Relaxed crystal structures

MnCuBi (P4/nmm), relaxed in r2SCAN:
{"group": "P4/nmm", "origin": 2, "cell": {"a": 4.261, "c": 6.464}, "sites": [["Mn", "2c", 0.25, 0.25, 0.2489], ["Cu", "2a", 0.75, 0.25, 0], ["Bi", "2c", 0.25, 0.25, 0.7129]]}

Mn2Tl3As2 (I4/mmm), relaxed in r2SCAN:
{"group": "I4/mmm", "cell": {"a": 4.176, "c": 19.517}, "sites": [["Mn", "4d", 0, 0.5, 0.25], ["Tl", "4e", 0, 0, 0.0994], ["Tl", "2b", 0, 0, 0.5], ["As", "4e", 0, 0, 0.3251]]}

Mn4AsPo3 (P-6m2), relaxed in r2SCAN:
{"group": "P-6m2", "cell": {"a": 4.109, "c": 13.261}, "sites": [["Mn", "2g", 0, 0, 0.1008], ["Mn", "2g", 0, 0, 0.3671], ["As", "1c", "1/3", "2/3", 0], ["Po", "2i", "2/3", "1/3", 0.2386], ["Po", "1d", "1/3", "2/3", 0.5]]}

Mn4Tl3As4 (I4/mmm), relaxed in r2SCAN:
{"group": "I4/mmm", "cell": {"a": 4.237, "c": 28.691}, "sites": [["Mn", "8g", 0, 0.5, 0.108], ["Tl", "2a", 0, 0, 0], ["Tl", "4e", 0, 0, 0.2933], ["As", "4e", 0, 0, 0.4388], ["As", "4e", 0, 0, 0.1576]]}

Mn4AsPo2 (I4/mmm), relaxed in r2SCAN:
{"group": "I4/mmm", "cell": {"a": 4.324, "c": 19.201}, "sites": [["Mn", "8g", 0, 0.5, 0.0755], ["As", "2a", 0, 0, 0], ["Po", "4e", 0, 0, 0.3322]]}

MnPo (P4/nmm), relaxed in r2SCAN:
{"group": "P4/nmm", "origin": 2, "cell": {"a": 4.445, "c": 6.606}, "sites": [["Mn", "2a", 0.75, 0.25, 0], ["Po", "2c", 0.25, 0.25, 0.2647]]}

MnCuPo2 (P4/nmm), relaxed in r2SCAN:
{"group": "P4/nmm", "origin": 2, "cell": {"a": 4.135, "c": 13.405}, "sites": [["Mn", "2a", 0.75, 0.25, 0], ["Cu", "2b", 0.75, 0.25, 0.5], ["Po", "2c", 0.25, 0.25, 0.1396], ["Po", "2c", 0.25, 0.25, 0.6294]]}

Mn3CuPo4 (P4/nmm), relaxed in r2SCAN:
{"group": "P4/nmm", "origin": 2, "cell": {"a": 4.338, "c": 26.195}, "sites": [["Mn", "2a", 0.75, 0.25, 0], ["Mn", "4f", 0.75, 0.25, 0.2576], ["Cu", "2b", 0.75, 0.25, 0.5], ["Po", "2c", 0.25, 0.25, 0.0684], ["Po", "2c", 0.25, 0.25, 0.3262], ["Po", "2c", 0.25, 0.25, 0.5608], ["Po", "2c", 0.25, 0.25, 0.8108]]}

Mn3CuPo4 (P-42m), relaxed in r2SCAN:
{"group": "P-42m", "cell": {"a": 6.016, "c": 6.735}, "sites": [["Cu", "1a", 0, 0, 0], ["Mn", "1d", 0.5, 0.5, 0], ["Mn", "2e", 0.5, 0, 0], ["Po", "4n", 0.2442, 0.2442, 0.2672]]}

Mn3CuPo4 (Pccm), relaxed in r2SCAN:
{"group": "Pccm", "cell": {"a": 11.951, "b": 6.684, "c": 6.128}, "sites": [["Cu", "2e", 0, 0, 0.25], ["Mn", "2f", 0.5, 0, 0.25], ["Mn", "4i", 0.238, 0, 0.25], ["Po", "4q", 0.1132, 0.2686, 0], ["Po", "4q", 0.3692, 0.7334, 0]]}

Mn3CuPo4 (I-42m), relaxed in r2SCAN:
{"group": "I-42m", "cell": {"a": 6.393, "c": 12.834}, "sites": [["Cu", "2a", 0, 0, 0], ["Mn", "2b", 0, 0, 0.5], ["Mn", "4d", 0, 0.5, 0.25], ["Po", "8i", 0.2402, 0.2402, 0.1206]]}
